Relaxed structures: Fm-3m Ag(110) on P21/m Bi2In4S9(101)

7 cells of Ag(110) on 1 of Bi2In4S9(101), with [001] along [010]; the film is strained by +0.8% and −3.9% in the plane and +2.3% along its normal. The learned potential PET-MAD placed the film on the substrate, for up to three pairs of terminations. DFT then relaxed up to 6 Å on each side of the interface, with the rest of the substrate held and the rest of the film rigid, and the same atoms of each slab alone.

The interface (Ag56Bi12In24S54), relaxed in r2SCAN+rVV10:
146
Lattice="3.9248 0 0 0 20.365 0 0 0 51.84" pbc="T T F"
Bi 1.002 9.015 6.727
S 2.965 10.296 7.821
S 2.941 0.693 8.244
S 2.94 14.178 8.333
S 1.013 7.141 8.379
S 0.971 17.403 8.479
In 0.978 19.785 9.047
Bi 0.978 12.884 9.651
In 2.932 16.349 9.748
S 0.979 3.593 9.894
In 2.959 8.151 9.992
In 2.94 2.071 10.544
S 0.992 9.54 10.813
S 0.979 14.905 11.213
S 0.98 0.344 11.358
S 2.948 6.341 11.705
S 2.944 12.096 11.751
S 2.943 17.48 12.01
In 0.981 4.58 12.231
S 2.944 3.056 12.984
In 0.981 18.754 13.016
In 0.981 10.615 13.108
Bi 2.944 14.169 13.292
In 2.944 7.15 14.146
S 2.944 9.582 14.394
S 2.944 20.077 14.402
S 0.981 12.778 14.547
S 0.981 5.741 14.694
S 0.981 17.09 15.061
Bi 0.981 1.898 15.358
Bi 2.944 18.334 16.401
S 2.944 3.141 16.698
S 2.944 14.491 17.065
S 2.944 7.454 17.212
S 0.981 0.154 17.357
S 0.981 10.65 17.364
In 0.981 13.081 17.613
Bi 0.981 6.063 18.467
In 2.944 1.478 18.742
In 2.944 9.617 18.651
S 0.981 17.175 18.774
In 2.944 15.572 19.521
S 0.981 2.764 19.705
S 0.981 8.127 20.028
S 0.981 13.865 20.072
S 2.944 19.988 20.538
S 2.944 5.36 20.581
S 2.944 10.723 20.904
In 0.981 18.281 21.088
S 2.944 16.677 21.835
In 0.981 12.01 21.867
In 0.981 3.871 21.958
Bi 2.944 7.425 22.142
In 2.944 0.406 22.996
S 2.944 2.838 23.244
S 2.944 13.333 23.252
S 0.981 6.034 23.397
S 0.981 19.362 23.544
S 0.981 10.347 23.911
Bi 0.981 15.519 24.208
Bi 2.944 11.59 25.251
S 2.944 16.762 25.548
S 2.944 7.747 25.915
S 2.944 0.71 26.062
S 0.981 3.906 26.215
S 0.981 13.776 26.207
In 0.981 6.337 26.463
Bi 0.981 19.684 27.317
In 2.944 2.873 27.501
S 0.981 10.431 27.625
In 2.944 15.099 27.593
In 2.944 8.885 28.367
S 0.981 16.112 28.803
S 0.982 1.351 28.889
S 0.982 7.202 28.85
S 2.944 13.106 29.363
S 2.944 18.907 29.47
S 2.945 3.993 29.75
In 0.982 11.362 30.008
In 0.982 5.437 30.577
S 2.944 9.885 30.759
In 0.982 17.6 30.823
Bi 2.945 0.8 31.074
In 2.945 14.088 31.627
S 2.944 6.52 32.003
S 2.943 16.44 32.269
S 0.985 2.533 32.399
S 0.983 19.594 32.372
S 0.982 12.785 32.52
Bi 2.948 4.347 33.437
Ag 0.99 16.643 34.697
Ag 0.988 8.003 34.821
Ag 0.989 10.895 34.769
Ag 0.988 2.072 34.931
Ag 0.989 13.791 34.892
Ag 0.989 19.54 34.865
Ag 0.987 5.199 35.262
Ag 2.951 9.476 36.233
Ag 2.951 0.638 36.346
Ag 2.951 12.328 36.314
Ag 2.952 15.245 36.266
Ag 2.951 18.083 36.271
Ag 2.95 3.563 36.503
Ag 2.95 6.642 36.46
Ag 0.989 16.666 37.748
Ag 0.988 2.083 37.839
Ag 0.988 8.043 37.828
Ag 0.989 10.898 37.769
Ag 0.989 13.795 37.781
Ag 0.989 19.547 37.771
Ag 0.988 5.077 37.986
Ag 2.951 0.644 39.305
Ag 2.951 6.559 39.336
Ag 2.951 9.457 39.278
Ag 2.951 12.341 39.28
Ag 2.951 15.24 39.273
Ag 2.951 18.117 39.272
Ag 2.951 3.561 39.351
Ag 0.989 2.143 40.795
Ag 0.989 5.052 40.795
Ag 0.989 7.961 40.795
Ag 0.989 10.871 40.795
Ag 0.989 13.78 40.795
Ag 0.989 16.689 40.795
Ag 0.989 19.599 40.795
Ag 2.949 0.69 42.259
Ag 2.949 3.6 42.259
Ag 2.949 6.509 42.259
Ag 2.949 9.418 42.259
Ag 2.949 12.328 42.259
Ag 2.949 15.237 42.259
Ag 2.949 18.146 42.259
Ag 0.986 2.143 43.773
Ag 0.986 5.052 43.773
Ag 0.986 7.961 43.773
Ag 0.986 10.871 43.773
Ag 0.986 13.78 43.773
Ag 0.986 16.689 43.773
Ag 0.986 19.598 43.773
Ag 2.946 0.688 45.157
Ag 2.946 3.597 45.157
Ag 2.946 6.506 45.157
Ag 2.946 9.416 45.157
Ag 2.946 12.325 45.157
Ag 2.946 15.234 45.157
Ag 2.946 18.143 45.157

The strained slab of Fm-3m Ag(110) alone (Ag56), relaxed in r2SCAN+rVV10:
56
Lattice="3.9248 0 0 0 20.365 0 0 0 24" pbc="T T F"
Ag 0.99 2.131 6.884
Ag 0.99 5.04 6.884
Ag 0.99 7.949 6.883
Ag 0.99 10.86 6.883
Ag 0.99 13.768 6.883
Ag 0.99 16.677 6.883
Ag 0.99 19.587 6.883
Ag 2.953 0.676 8.274
Ag 2.953 3.586 8.275
Ag 2.953 6.495 8.275
Ag 2.953 9.405 8.273
Ag 2.953 12.314 8.274
Ag 2.953 15.223 8.274
Ag 2.953 18.132 8.274
Ag 0.991 2.13 9.781
Ag 0.991 5.04 9.781
Ag 0.991 7.95 9.781
Ag 0.991 10.859 9.781
Ag 0.991 13.768 9.781
Ag 0.991 16.677 9.781
Ag 0.991 19.586 9.781
Ag 2.954 0.675 11.24
Ag 2.954 3.585 11.24
Ag 2.954 6.494 11.24
Ag 2.954 9.403 11.24
Ag 2.954 12.312 11.24
Ag 2.954 15.222 11.24
Ag 2.954 18.131 11.24
Ag 0.992 2.129 12.744
Ag 0.992 5.038 12.744
Ag 0.992 7.948 12.744
Ag 0.992 10.857 12.744
Ag 0.992 13.766 12.744
Ag 0.992 16.676 12.744
Ag 0.992 19.585 12.744
Ag 2.952 0.677 14.209
Ag 2.952 3.586 14.209
Ag 2.952 6.495 14.209
Ag 2.952 9.405 14.209
Ag 2.952 12.314 14.209
Ag 2.952 15.223 14.209
Ag 2.952 18.133 14.209
Ag 0.989 2.129 15.722
Ag 0.989 5.038 15.722
Ag 0.989 7.948 15.722
Ag 0.989 10.857 15.722
Ag 0.989 13.766 15.722
Ag 0.989 16.675 15.722
Ag 0.989 19.585 15.722
Ag 2.949 0.674 17.106
Ag 2.949 3.583 17.106
Ag 2.949 6.493 17.106
Ag 2.949 9.402 17.106
Ag 2.949 12.311 17.106
Ag 2.949 15.221 17.106
Ag 2.949 18.13 17.106
